Relaxed point defects in In2CdGeN4 (I-42m)

Each is one defect in a periodic cell, named by the atoms that it adds and removes. Nearby atoms may have rearranged, and its site needn't be the most stable one. Unless it was free, the lattice is the bulk crystal's, which may come from another functional.

One interstitial N atom (Cd8Ge8In16N33, charge -2, atomic moments summing to 0.7 μB), loosely relaxed in r2SCAN:
65
Lattice="-9.9396 0 0 0 -9.9396 0 -4.9698 -4.9698 9.2716" pbc="T T T"
Cd -9.918 -9.911 0.003
Ge -7.434 -7.479 0.031
Ge -2.479 -7.5 0.033
Cd -5.002 -4.995 0.004
Ge -7.413 -2.494 0.034
Cd -5.03 -9.883 0.067
N -1.185 -3.789 0.684
N -3.709 -3.53 1.05
N -8.523 -8.531 1.133
N -3.618 -8.505 1.133
N -6.383 -6.389 1.133
N -6.408 -1.355 1.134
N -1.442 -1.263 1.051
N -1.393 -6.525 1.166
N -8.389 -3.58 1.164
In -2.4 -4.9 2.208
In -10.013 -2.574 2.208
In -2.522 -9.916 2.309
In -4.996 -2.451 2.309
In -7.492 -9.947 2.386
In -9.919 -7.487 2.407
In -4.965 -7.422 2.385
In -7.426 -4.992 2.407
N -8.932 -11.079 3.503
N -3.834 -5.981 3.501
N -3.896 -11.017 3.551
N -11.061 -8.891 3.562
N -6.055 -8.857 3.579
N -8.833 -6.079 3.622
N -11.01 -3.903 3.638
N -6.022 -3.851 3.562
Ge -9.994 -10.004 4.624
Cd -12.41 -7.412 4.625
Ge -4.907 -4.918 4.622
Cd -12.419 -2.493 4.632
Cd -7.5 -2.501 4.626
Ge -4.964 -9.947 4.654
Ge -9.933 -4.978 4.694
Cd -7.421 -7.491 4.831
N -6.046 -11.044 5.73
N -8.937 -8.956 5.707
N -3.867 -8.866 5.73
N -5.955 -5.975 5.705
N -11.032 -11.073 5.761
N -10.988 -6.088 5.783
N -8.823 -3.924 5.785
N -3.838 -3.88 5.76
In -4.985 -12.464 6.94
In -12.389 -9.928 6.941
In -4.95 -7.452 6.95
In -9.911 -12.452 6.972
In -7.459 -9.961 6.952
In -9.834 -7.474 7.001
In -7.437 -5.081 7
In -12.399 -5.001 6.972
N -6.893 -8.017 7.455
N -13.443 -11.409 8.123
N -11.356 -13.496 8.176
N -6.389 -13.517 8.158
N -8.512 -11.359 8.203
N -11.335 -8.523 8.159
N -13.492 -6.4 8.203
N -8.655 -6.257 8.305
Cd -14.732 -10.123 9.226
Ge -7.419 -7.492 9.238

One interstitial Cd atom (Cd9Ge8In16N32, charge +2), loosely relaxed in r2SCAN:
65
Lattice="-9.9396 0 0 0 -9.9396 0 -4.9698 -4.9698 9.2716" pbc="T T T"
Cd -9.943 -9.941 0.013
Ge -7.461 -7.467 0.018
Ge -2.478 -7.467 0.033
Cd -9.94 -4.975 0.002
Ge -7.464 -2.48 0.029
Ge -2.476 -2.482 0.022
Cd -4.971 -0.004 0.002
N -3.557 -8.555 1.116
N -8.547 -8.548 1.094
N -1.391 -6.388 1.116
N -8.55 -3.559 1.114
N -6.384 -1.396 1.115
N -1.395 -1.396 1.097
N -6.477 -6.48 1.282
N -3.461 -3.465 1.288
Cd -4.966 -4.974 1.467
In -7.507 -9.949 2.323
In -2.435 -9.939 2.328
In -9.945 -7.511 2.326
In -9.935 -2.439 2.325
In -4.98 -7.65 2.407
In -7.645 -4.983 2.407
In -2.295 -4.966 2.408
In -4.961 -2.3 2.409
N -3.923 -6.023 3.457
N -6.023 -3.924 3.461
N -8.868 -11.017 3.589
N -3.827 -10.951 3.608
N -11.016 -8.869 3.593
N -6.118 -8.935 3.604
N -8.933 -6.119 3.604
N -10.95 -3.828 3.607
Cd -2.5 -7.442 4.629
Ge -4.97 -4.975 4.648
Cd -7.441 -2.501 4.623
Cd -12.412 -12.414 4.681
Ge -9.939 -9.943 4.69
Ge -4.973 -9.943 4.674
Cd -7.47 -7.472 4.679
Ge -9.939 -4.975 4.674
N -5.996 -11.087 5.729
N -3.95 -8.795 5.726
N -6.048 -6.051 5.731
N -11.085 -5.996 5.729
N -8.793 -3.951 5.726
N -3.894 -3.897 5.731
N -10.997 -11.003 5.84
N -8.88 -8.885 5.839
In -9.931 -12.568 6.901
In -7.321 -9.952 6.907
In -12.567 -9.938 6.898
In -9.946 -7.322 6.903
In -4.963 -12.47 6.997
In -4.983 -7.418 6.999
In -12.466 -4.964 6.998
In -7.415 -4.985 6.998
N -11.442 -8.445 8.05
N -8.45 -11.437 8.061
N -11.348 -13.505 8.195
N -6.374 -13.512 8.213
N -13.504 -11.352 8.195
Cd -9.956 -9.952 8.168
N -6.379 -8.536 8.198
N -13.513 -6.372 8.214
N -8.532 -6.382 8.198

One interstitial Ge atom (Cd8Ge9In16N32, charge +4), loosely relaxed in r2SCAN:
65
Lattice="-9.9396 0 0 0 -9.9396 0 -4.9698 -4.9698 9.2716" pbc="T T T"
Ge -2.484 -7.619 0
Ge -7.452 -7.484 -0.001
Ge -2.485 -2.321 0.001
N -3.594 -8.558 1.094
N -8.555 -8.516 1.099
N -6.416 -6.415 1.144
N -1.551 -6.238 1.056
N -3.421 -3.71 1.056
N -8.489 -3.525 1.145
N -6.351 -1.424 1.097
N -1.377 -1.384 1.097
In -7.454 -9.941 2.304
In -2.485 -9.941 2.31
In -4.976 -7.471 2.33
In -9.907 -7.42 2.337
In -9.93 -2.471 2.329
In -5.001 -2.518 2.341
In -7.454 -4.972 2.366
In -2.487 -4.968 2.785
N -3.864 -11.06 3.477
N -8.857 -11 3.527
N -6.05 -8.883 3.526
N -11.044 -8.822 3.475
N -8.89 -6.001 3.546
N -6.015 -3.942 3.544
N -3.945 -6.134 3.637
N -10.96 -3.81 3.635
Ge -4.943 -9.974 4.563
Ge -9.963 -9.908 4.561
Cd -7.436 -7.405 4.559
Cd -7.47 -2.539 4.558
Cd -12.438 -12.373 4.696
Cd -12.407 -7.508 4.697
Ge -4.995 -5.006 4.707
Ge -9.911 -4.94 4.707
N -5.996 -11.103 5.632
N -8.913 -8.777 5.631
N -10.988 -10.97 5.72
N -3.923 -8.907 5.721
N -11.022 -6.031 5.738
N -3.886 -3.91 5.736
N -6.078 -6.091 5.791
N -8.832 -3.85 5.792
In -7.458 -9.945 6.487
In -9.975 -12.396 6.923
In -4.96 -12.442 6.934
In -12.425 -9.941 6.897
In -4.937 -7.488 6.928
In -9.947 -7.441 6.936
In -12.424 -4.971 6.96
In -7.453 -4.971 6.959
N -13.46 -11.388 8.121
N -11.393 -8.492 8.119
N -11.326 -13.485 8.165
N -6.345 -13.523 8.172
N -8.392 -11.205 8.214
N -6.519 -8.673 8.219
N -13.527 -6.393 8.17
N -8.563 -6.356 8.172
Cd -14.576 -9.933 9.257
Cd -10.271 -9.943 9.259
Ge -7.453 -9.941 9.27
Ge -12.423 -7.427 9.27
Cd -14.866 -4.969 9.267
Cd -9.984 -4.969 9.264

One interstitial Ge atom (Cd8Ge9In16N32, charge +2), loosely relaxed in r2SCAN:
65
Lattice="-9.9396 0 0 0 -9.9396 0 -4.9698 -4.9698 9.2716" pbc="T T T"
Cd -0.058 -9.928 0.005
Cd -4.995 -4.967 0.002
Cd -8.495 -4.944 0.023
Ge -2.63 -2.411 0.029
Ge -7.343 -2.343 0.055
Ge -0.985 -4.602 0.442
N -1.57 -6.306 1.027
N -8.574 -8.509 1.055
N -3.586 -8.493 1.135
N -6.45 -6.348 1.1
N -3.637 -3.552 1.14
N -1.462 -1.409 1.088
N -6.272 -1.27 1.109
N -8.212 -3.364 1.373
In -7.482 -9.9 2.305
In -2.518 -9.929 2.326
In -5.023 -7.457 2.33
In -9.97 -7.391 2.255
In -9.984 -2.521 2.315
In -5.021 -2.44 2.392
In -2.661 -4.907 2.539
In -7.355 -4.989 2.596
N -8.892 -11.001 3.462
N -11.037 -8.81 3.467
N -3.911 -10.979 3.575
N -6.1 -8.838 3.553
N -3.985 -6.086 3.616
N -8.919 -6.049 3.55
N -11.074 -3.875 3.612
N -5.991 -3.857 3.686
Ge -9.945 -9.907 4.535
Cd -7.517 -12.383 4.611
Ge -5.019 -9.914 4.642
Cd -2.509 -7.462 4.622
Cd -2.564 -12.419 4.673
Cd -7.486 -7.453 4.675
Ge -9.986 -4.978 4.667
Ge -4.982 -4.992 4.772
N -10.99 -11.024 5.613
N -6.086 -11.009 5.728
N -8.923 -8.849 5.692
N -3.949 -8.832 5.747
N -11.067 -6.064 5.741
N -8.874 -3.897 5.712
N -6.074 -6.089 5.827
N -3.905 -3.903 5.822
In -12.341 -9.896 6.715
In -9.993 -12.435 6.881
In -7.575 -9.996 6.854
In -9.979 -7.464 6.93
In -5.03 -12.402 6.957
In -4.996 -7.498 7.042
In -12.446 -5.002 6.987
In -7.487 -4.949 6.951
N -13.315 -11.478 7.963
N -8.631 -11.349 8.132
N -8.589 -6.368 8.132
N -11.292 -13.564 8.156
N -6.425 -13.476 8.182
N -6.57 -8.607 8.186
N -11.402 -8.536 8.185
N -13.531 -6.387 8.246
Ge -12.363 -12.529 9.239
Ge -7.574 -12.435 9.218
Cd -9.869 -14.859 9.268

One interstitial Ge atom (Cd8Ge9In16N32, charge +3, atomic moments summing to 0.8 μB), loosely relaxed in r2SCAN:
65
Lattice="-9.9396 0 0 0 -9.9396 0 -4.9698 -4.9698 9.2716" pbc="T T T"
Cd -4.904 -9.899 0.019
Cd -8.44 -4.961 0.005
Cd -4.999 -4.96 0.001
Ge -7.372 -2.336 0.031
Ge -2.632 -2.401 0.055
Ge -0.939 -4.668 0.372
N -1.542 -6.289 1.048
N -8.574 -8.521 1.056
N -3.575 -8.469 1.139
N -6.468 -6.334 1.091
N -3.625 -3.562 1.141
N -1.463 -1.397 1.097
N -6.299 -1.308 1.115
N -8.291 -3.367 1.356
In -7.478 -9.902 2.308
In -2.517 -9.911 2.338
In -9.944 -7.412 2.279
In -5.036 -7.447 2.327
In -10.003 -2.462 2.354
In -5.011 -2.447 2.395
In -2.675 -4.916 2.539
In -7.368 -4.995 2.609
N -8.875 -10.99 3.484
N -11.03 -8.809 3.484
N -6.102 -8.836 3.546
N -3.91 -10.977 3.567
N -8.913 -6.058 3.561
N -3.995 -6.09 3.615
N -11.058 -3.897 3.562
N -6.002 -3.854 3.675
Cd -7.512 -12.384 4.627
Cd -2.554 -12.425 4.648
Ge -9.937 -9.903 4.555
Ge -5.021 -9.911 4.634
Cd -2.511 -7.457 4.621
Cd -7.482 -7.457 4.68
Ge -9.982 -4.983 4.665
Ge -4.99 -4.99 4.764
N -10.984 -11.041 5.607
N -6.082 -11 5.732
N -8.922 -8.839 5.719
N -3.951 -8.833 5.739
N -11.072 -6.059 5.739
N -8.88 -3.895 5.712
N -6.081 -6.079 5.83
N -3.9 -3.897 5.799
In -12.351 -9.915 6.685
In -9.988 -12.436 6.892
In -5.029 -12.41 6.94
In -7.568 -9.995 6.854
In -10 -7.46 6.943
In -4.977 -7.48 7.018
In -12.444 -4.989 6.977
In -7.498 -4.951 6.957
N -13.311 -11.499 7.954
N -8.624 -11.332 8.139
N -8.593 -6.377 8.146
N -11.283 -13.573 8.167
N -6.428 -13.468 8.18
N -11.436 -8.554 8.189
N -6.532 -8.595 8.229
N -13.542 -6.367 8.234
Ge -12.364 -12.543 9.244
Ge -7.572 -12.427 9.209
Cd -5.036 -14.888 9.27

One interstitial In atom (Cd8Ge8In17N32, charge +3), loosely relaxed in r2SCAN:
65
Lattice="-9.9396 0 0 0 -9.9396 0 -4.9698 -4.9698 9.2716" pbc="T T T"
Cd -9.943 -9.941 0.024
Ge -7.447 -7.452 0.007
Ge -2.472 -7.473 0.038
Ge -7.471 -2.475 0.035
Ge -2.492 -2.497 0.011
N -3.55 -8.569 1.11
N -8.526 -8.526 1.089
N -1.376 -6.395 1.112
N -8.564 -3.554 1.109
N -6.392 -1.381 1.11
N -1.417 -1.417 1.091
N -6.442 -6.448 1.289
N -3.494 -3.499 1.295
In -4.969 -4.971 1.575
In -7.518 -9.944 2.323
In -2.424 -9.943 2.327
In -9.94 -7.523 2.327
In -9.941 -2.427 2.324
In -4.981 -7.718 2.406
In -7.715 -4.986 2.407
In -2.226 -4.965 2.409
In -4.96 -2.228 2.411
N -3.951 -5.995 3.371
N -5.993 -3.952 3.373
N -8.869 -11.015 3.587
N -3.811 -10.939 3.624
N -11.014 -8.871 3.593
N -6.131 -8.946 3.621
N -8.945 -6.133 3.622
N -10.937 -3.814 3.623
Cd -2.501 -7.443 4.617
Ge -4.97 -4.976 4.643
Cd -7.443 -2.502 4.609
Cd -12.404 -12.407 4.695
Ge -9.939 -9.944 4.694
Ge -4.972 -9.942 4.687
Cd -7.477 -7.48 4.694
Ge -9.939 -4.975 4.687
N -5.997 -11.104 5.723
N -3.951 -8.78 5.726
N -11.102 -5.995 5.726
N -6.046 -6.049 5.717
N -8.778 -3.95 5.724
N -3.897 -3.9 5.716
N -10.992 -10.997 5.851
N -8.886 -8.892 5.851
In -9.92 -12.563 6.899
In -7.323 -9.964 6.901
In -12.561 -9.926 6.895
In -9.958 -7.325 6.898
In -4.957 -12.473 7.001
In -4.989 -7.414 7.007
In -12.47 -4.958 7.004
In -7.411 -4.99 7.004
N -8.457 -11.429 8.088
N -11.435 -8.451 8.077
N -11.34 -13.496 8.19
N -6.371 -13.514 8.216
N -13.494 -11.345 8.189
Cd -9.951 -9.946 8.18
N -6.39 -8.544 8.193
N -13.516 -6.368 8.218
N -8.539 -6.392 8.192
Cd -4.971 -9.945 9.253
Cd -9.941 -4.975 9.253

One interstitial In atom (Cd8Ge8In17N32, charge +1), loosely relaxed in r2SCAN:
65
Lattice="-9.9396 0 0 0 -9.9396 0 -4.9698 -4.9698 9.2716" pbc="T T T"
Cd -9.891 -9.934 0.009
Cd -5.073 -9.936 0.026
Cd -9.283 -4.986 0.006
Cd -5.073 -4.964 0.008
In -1.949 -4.959 0.006
Ge -7.399 -2.437 0.016
Ge -2.562 -7.641 0.066
N -3.683 -8.619 1.128
N -8.504 -8.524 1.1
N -6.386 -6.379 1.119
N -3.449 -3.623 1.069
N -1.413 -1.369 1.063
N -8.418 -3.471 1.209
N -6.339 -1.42 1.151
N -1.652 -6.54 1.351
In -7.444 -9.945 2.335
In -2.506 -9.949 2.323
In -9.903 -7.45 2.339
In -9.976 -2.48 2.295
In -4.93 -2.509 2.33
In -4.994 -7.462 2.36
In -7.399 -4.97 2.408
In -2.551 -4.978 2.729
N -8.876 -11.021 3.504
N -3.866 -11.046 3.543
N -11.042 -8.867 3.485
N -8.863 -6.017 3.549
N -6.061 -8.872 3.575
N -5.994 -3.888 3.562
N -10.991 -3.833 3.606
N -3.984 -6.115 3.677
Ge -4.945 -9.956 4.615
Ge -9.975 -9.941 4.555
Cd -12.407 -7.505 4.649
Cd -7.432 -7.398 4.641
Cd -7.47 -2.509 4.56
Cd -12.435 -12.394 4.724
Ge -5.009 -4.962 4.73
Ge -9.914 -4.945 4.672
N -8.952 -8.789 5.611
N -6.023 -11.069 5.675
N -10.96 -11.014 5.724
N -3.894 -8.889 5.745
N -11.035 -6.029 5.708
N -6.068 -6.04 5.804
N -8.834 -3.86 5.75
N -3.906 -3.884 5.781
In -7.518 -9.925 6.562
In -12.36 -9.93 6.877
In -9.963 -7.435 6.924
In -9.901 -12.396 6.958
In -5.009 -12.422 6.982
In -4.936 -7.456 6.953
In -12.412 -4.957 6.951
In -7.471 -4.956 6.967
N -6.633 -8.348 7.93
N -11.296 -13.498 8.145
N -13.372 -11.446 8.057
N -6.379 -13.529 8.224
N -8.422 -11.276 8.219
N -11.352 -8.519 8.165
N -13.476 -6.377 8.185
N -8.664 -6.27 8.166
Ge -7.539 -7.253 9.218
Ge -12.362 -12.472 9.266

One interstitial In atom (Cd8Ge8In17N32, charge +2, atomic moments summing to 0.7 μB), loosely relaxed in r2SCAN:
65
Lattice="-9.9396 0 0 0 -9.9396 0 -4.9698 -4.9698 9.2716" pbc="T T T"
Cd -9.893 -9.934 0.007
Cd -5.068 -9.936 0.019
Cd -9.251 -4.977 0.004
Cd -5.071 -4.965 0.005
In -1.936 -4.96 0.003
Ge -7.4 -2.433 0.018
Ge -2.56 -7.639 0.061
N -3.68 -8.614 1.126
N -8.506 -8.527 1.102
N -6.389 -6.376 1.118
N -3.448 -3.63 1.072
N -6.336 -1.418 1.148
N -1.413 -1.367 1.067
N -8.426 -3.466 1.214
N -1.636 -6.528 1.337
In -7.444 -9.947 2.336
In -2.507 -9.946 2.324
In -9.898 -7.452 2.342
In -9.981 -2.474 2.306
In -4.931 -2.51 2.332
In -4.999 -7.465 2.358
In -7.397 -4.968 2.413
In -2.555 -4.975 2.73
N -8.876 -11.018 3.508
N -3.867 -11.045 3.541
N -11.044 -8.861 3.485
N -8.864 -6.015 3.547
N -6.062 -8.873 3.576
N -5.993 -3.89 3.564
N -10.993 -3.836 3.605
N -3.984 -6.119 3.671
Ge -4.946 -9.958 4.617
Ge -9.975 -9.936 4.557
Cd -7.433 -7.398 4.634
Cd -7.47 -2.51 4.559
Cd -12.435 -12.393 4.72
Cd -12.409 -7.504 4.651
Ge -5.006 -4.968 4.73
Ge -9.916 -4.946 4.673
N -8.953 -8.783 5.615
N -6.025 -11.07 5.678
N -10.963 -11.012 5.723
N -3.895 -8.889 5.747
N -11.036 -6.031 5.709
N -8.835 -3.859 5.75
N -6.071 -6.044 5.804
N -3.904 -3.886 5.777
In -7.524 -9.93 6.554
In -12.363 -9.933 6.874
In -9.968 -7.435 6.928
In -9.901 -12.395 6.956
In -5.011 -12.43 6.975
In -4.932 -7.455 6.952
In -12.412 -4.957 6.951
In -7.473 -4.958 6.965
N -6.629 -8.357 7.94
N -11.298 -13.493 8.144
N -13.386 -11.448 8.062
N -6.38 -13.531 8.221
N -8.419 -11.272 8.218
N -11.359 -8.523 8.168
N -13.478 -6.375 8.186
N -8.658 -6.278 8.165
Ge -7.539 -7.255 9.229
Ge -12.365 -12.474 9.27

N in place of one Cd atom (Cd7Ge8In16N33, charge +1), loosely relaxed in r2SCAN:
64
Lattice="-9.9396 0 0 0 -9.9396 0 -4.9698 -4.9698 9.2716" pbc="T T T"
Ge -2.494 -2.498 0.02
N -9.57 -9.548 0.281
N -8.889 -8.859 0.89
N -3.558 -8.517 1.086
N -6.44 -6.441 1.142
N -1.417 -6.346 1.08
N -8.516 -3.559 1.084
N -3.597 -3.6 1.085
N -6.343 -1.42 1.082
N -1.479 -1.477 1.154
In -2.463 -9.953 2.256
In -4.947 -7.479 2.317
In -7.472 -4.944 2.317
In -2.503 -4.934 2.332
In -9.953 -2.468 2.252
In -4.924 -2.502 2.333
In -7.319 -10.182 2.509
In -10.171 -7.319 2.508
N -3.895 -10.984 3.532
N -6.06 -8.853 3.533
N -8.843 -6.059 3.531
N -3.908 -6.05 3.519
N -10.985 -3.903 3.527
N -6.045 -3.903 3.521
N -8.887 -11.055 3.562
N -11.049 -8.884 3.561
Ge -4.975 -4.977 4.635
Cd -2.47 -2.476 4.59
Ge -9.936 -9.939 4.652
Ge -4.962 -9.936 4.654
Cd -7.441 -7.446 4.669
Cd -2.549 -7.438 4.681
Ge -9.932 -4.967 4.65
Cd -7.438 -2.551 4.681
N -11.021 -11.02 5.731
N -6.054 -11.017 5.724
N -8.857 -8.86 5.729
N -11.014 -6.059 5.718
N -6.046 -6.046 5.738
N -3.876 -3.881 5.696
N -3.943 -8.822 5.756
N -8.827 -3.948 5.758
In -4.98 -12.46 6.929
In -9.87 -12.422 6.882
In -12.419 -9.868 6.881
In -12.456 -4.988 6.929
In -7.448 -9.937 6.952
In -9.934 -7.451 6.953
In -4.984 -7.385 7.044
In -7.384 -4.988 7.046
N -11.317 -13.516 8.127
N -6.402 -13.42 8.134
N -13.51 -11.315 8.123
N -13.42 -6.402 8.135
N -8.562 -11.326 8.176
N -11.324 -8.564 8.177
N -6.392 -8.537 8.179
N -8.536 -6.394 8.18
Ge -12.207 -12.209 9.009
Ge -7.459 -12.412 9.248
Ge -12.407 -7.463 9.246
Cd -9.927 -9.931 9.253
Cd -4.973 -9.91 9.262
Cd -9.908 -4.976 9.267

N in place of one Cd atom (Cd7Ge8In16N33, charge +3), loosely relaxed in r2SCAN:
64
Lattice="-9.9396 0 0 0 -9.9396 0 -4.9698 -4.9698 9.2716" pbc="T T T"
Cd -5.041 -5.023 0.028
Ge -2.501 -2.503 0.06
Ge -2.582 -7.318 0.207
Ge -7.336 -2.56 0.201
N -8.77 -8.797 0.688
N -3.562 -8.546 1.121
N -6.498 -6.496 1.094
N -1.38 -6.323 1.133
N -8.55 -3.562 1.121
N -3.639 -3.64 1.067
N -6.315 -1.385 1.14
N -1.489 -1.485 1.178
In -7.525 -10.002 2.28
In -2.445 -9.967 2.308
In -9.992 -7.537 2.271
In -5.027 -7.489 2.343
In -7.491 -5.02 2.342
In -9.967 -2.443 2.304
In -2.48 -4.91 2.38
In -4.906 -2.484 2.383
N -6.129 -8.895 3.506
N -8.898 -6.132 3.501
N -3.909 -6.069 3.488
N -6.065 -3.914 3.492
N -8.873 -11.017 3.559
N -3.898 -10.961 3.586
N -11.015 -8.871 3.557
N -10.964 -3.899 3.582
Cd -12.357 -12.36 4.584
Cd -7.489 -7.489 4.643
Cd -2.511 -7.464 4.607
Ge -4.984 -4.991 4.577
Cd -7.461 -2.514 4.608
Ge -9.927 -9.929 4.666
Ge -5.015 -9.909 4.657
Ge -9.909 -5.017 4.653
N -3.879 -3.886 5.628
N -11.033 -6.081 5.749
N -6.055 -6.057 5.676
N -11.002 -10.995 5.78
N -6.079 -11.032 5.753
N -8.868 -8.865 5.793
N -3.97 -8.771 5.783
N -8.778 -3.968 5.782
In -4.876 -12.4 6.832
In -12.397 -4.888 6.838
In -9.89 -12.449 6.899
In -12.454 -9.886 6.901
In -7.431 -9.915 6.979
In -9.918 -7.432 6.981
In -5.047 -7.344 7.025
In -7.345 -5.054 7.019
N -11.321 -13.511 8.107
N -8.448 -11.428 8.148
N -13.511 -11.323 8.112
N -11.449 -8.431 8.142
N -6.371 -8.51 8.207
N -8.514 -6.369 8.209
N -5.638 -13.951 8.449
N -13.911 -5.684 8.452
N -14.475 -14.508 8.919
Ge -12.44 -12.445 9.12
Cd -4.958 -9.927 9.233
Cd -9.931 -4.96 9.235

N in place of one Cd atom (Cd7Ge8In16N33, charge -1), loosely relaxed in r2SCAN:
64
Lattice="-9.9396 0 0 0 -9.9396 0 -4.9698 -4.9698 9.2716" pbc="T T T"
Ge -2.566 -2.528 0.034
Ge -7.379 -2.436 0.129
N -9.085 -0.223 0.333
N -8.472 -8.921 0.821
N -3.601 -8.487 1.069
N -6.486 -6.472 1.094
N -1.408 -6.388 1.056
N -3.668 -3.672 1.066
N -8.528 -3.525 1.105
N -1.62 -1.536 1.215
N -6.269 -1.406 1.201
In -9.929 -7.603 2.117
In -2.493 -9.908 2.242
In -9.959 -2.366 2.235
In -4.988 -7.446 2.311
In -7.494 -4.987 2.309
In -2.472 -4.981 2.298
In -7.392 -10.009 2.429
In -4.877 -2.501 2.403
N -8.92 -6.139 3.428
N -11.005 -8.858 3.482
N -3.901 -6.049 3.523
N -10.995 -3.88 3.488
N -6.06 -3.925 3.519
N -8.859 -11.032 3.585
N -3.884 -10.926 3.587
N -6.056 -8.81 3.582
Cd -12.394 -12.391 4.585
Ge -9.942 -9.911 4.622
Cd -2.503 -7.479 4.598
Ge -9.955 -5.01 4.562
Ge -4.974 -4.981 4.633
Ge -4.973 -9.879 4.7
Cd -7.471 -7.401 4.659
Cd -7.437 -2.522 4.653
N -11.028 -10.969 5.728
N -6.053 -11 5.744
N -8.874 -8.834 5.729
N -11.048 -6.061 5.696
N -8.853 -3.971 5.682
N -3.896 -3.856 5.688
N -3.934 -8.761 5.835
N -6.047 -6.028 5.766
In -9.876 -12.407 6.844
In -7.448 -9.901 6.949
In -9.964 -7.44 6.935
In -12.416 -4.917 6.884
In -5.016 -12.47 6.971
In -12.463 -9.928 6.951
In -7.448 -4.972 7.028
In -4.961 -7.285 7.124
N -11.261 -13.489 8.055
N -6.463 -13.438 8.127
N -8.591 -11.279 8.144
N -11.443 -8.439 8.149
N -13.515 -11.381 8.155
N -6.381 -8.501 8.196
N -8.576 -6.405 8.175
N -13.438 -5.945 8.583
Ge -12.393 -12.501 9.141
Ge -7.495 -12.394 9.212
Cd -9.943 -14.898 9.257
Cd -10.057 -9.972 9.25
Cd -4.966 -9.929 9.263

N in place of one Cd atom (Cd7Ge8In16N33, charge +2, atomic moments summing to 0.7 μB), loosely relaxed in r2SCAN:
64
Lattice="-9.9396 0 0 0 -9.9396 0 -4.9698 -4.9698 9.2716" pbc="T T T"
Cd -4.933 -9.943 0.008
Ge -2.504 -7.431 0
Cd -0.004 -4.943 0.007
Ge -2.481 -2.482 0.023
N -9.583 -9.601 0.095
Ge -7.402 -2.536 0.053
N -9.003 -8.994 0.863
N -3.559 -8.515 1.098
N -6.431 -6.421 1.143
N -1.418 -6.345 1.089
N -8.525 -3.562 1.113
N -3.583 -3.574 1.1
N -6.345 -1.412 1.103
N -1.422 -1.429 1.097
In -2.452 -9.955 2.254
In -4.947 -7.475 2.326
In -7.473 -4.95 2.345
In -2.505 -4.935 2.341
In -9.966 -2.458 2.278
In -4.923 -2.499 2.359
In -7.343 -10.165 2.516
In -10.166 -7.335 2.498
N -3.885 -10.978 3.533
N -6.065 -8.849 3.533
N -8.854 -6.066 3.535
N -3.911 -6.046 3.529
N -10.995 -3.897 3.537
N -6.046 -3.901 3.537
N -8.889 -11.054 3.58
N -11.047 -8.886 3.567
Ge -4.963 -9.935 4.645
Ge -9.934 -4.964 4.648
Ge -4.976 -4.977 4.645
Cd -2.473 -2.467 4.597
Ge -9.938 -9.937 4.664
Cd -7.451 -7.447 4.668
Cd -2.539 -7.438 4.656
Cd -7.438 -2.544 4.684
N -11.022 -11.021 5.743
N -6.049 -11.01 5.726
N -8.858 -8.86 5.742
N -3.934 -8.818 5.743
N -11.018 -6.06 5.723
N -6.051 -6.041 5.747
N -3.886 -3.875 5.713
N -8.829 -3.947 5.757
In -9.863 -12.42 6.882
In -4.982 -12.445 6.933
In -12.425 -9.872 6.871
In -12.42 -4.941 6.893
In -7.448 -9.939 6.957
In -9.92 -7.441 6.951
In -5.027 -7.432 6.995
In -7.397 -4.985 7.043
N -13.332 -6.509 8.047
N -11.316 -13.512 8.143
N -6.424 -13.403 8.132
N -13.51 -11.306 8.13
N -8.565 -11.322 8.183
N -11.344 -8.539 8.162
N -6.389 -8.543 8.189
N -8.538 -6.387 8.188
Ge -12.181 -12.172 8.998
Cd -9.908 -9.906 9.266

N in place of one Cd atom (Cd7Ge8In16N33, charge +4, atomic moments summing to 0.7 μB), loosely relaxed in r2SCAN:
64
Lattice="-9.9396 0 0 0 -9.9396 0 -4.9698 -4.9698 9.2716" pbc="T T T"
Cd -5.05 -5.004 0.012
Ge -2.59 -7.303 0.203
Ge -7.357 -2.516 0.186
N -8.748 -8.811 0.702
N -3.563 -8.545 1.105
N -6.489 -6.488 1.087
N -1.375 -6.323 1.125
N -3.611 -3.613 1.086
N -8.555 -3.549 1.103
N -6.313 -1.372 1.14
N -1.588 -1.584 1.281
In -7.506 -9.99 2.29
In -9.977 -7.531 2.258
In -5.029 -7.477 2.34
In -7.485 -5.013 2.324
In -2.493 -9.901 2.366
In -2.472 -4.927 2.38
In -9.903 -2.488 2.369
In -4.929 -2.475 2.378
N -11.002 -8.862 3.549
N -6.114 -8.89 3.511
N -8.897 -6.118 3.489
N -3.905 -6.064 3.483
N -6.061 -3.913 3.482
N -8.864 -11.007 3.562
N -3.895 -10.972 3.581
N -10.976 -3.893 3.583
Cd -12.37 -12.366 4.613
Cd -7.493 -7.484 4.627
Cd -2.507 -7.45 4.614
Ge -9.906 -5.015 4.649
Ge -4.982 -4.986 4.57
Cd -7.441 -2.513 4.617
Ge -9.929 -9.928 4.668
Ge -5.008 -9.909 4.659
N -3.888 -3.889 5.64
N -11.036 -6.07 5.74
N -6.052 -6.057 5.662
N -11.005 -10.992 5.776
N -6.065 -11.036 5.754
N -8.868 -8.858 5.784
N -3.954 -8.778 5.776
N -8.781 -3.958 5.773
In -12.402 -4.891 6.843
In -9.895 -12.446 6.9
In -4.878 -12.408 6.854
In -12.45 -9.888 6.915
In -7.435 -9.924 6.954
In -9.935 -7.432 6.96
In -5.034 -7.35 6.99
In -7.351 -5.053 6.984
N -11.323 -13.512 8.104
N -13.513 -11.325 8.123
N -11.452 -8.416 8.149
N -8.461 -11.41 8.151
N -6.363 -8.507 8.181
N -8.518 -6.36 8.189
N -5.62 -13.998 8.478
N -13.892 -5.731 8.486
N -14.457 -14.542 8.951
Ge -12.434 -12.447 9.123
Cd -4.958 -9.926 9.228
Ge -7.521 -7.521 9.245
Cd -9.939 -4.956 9.23
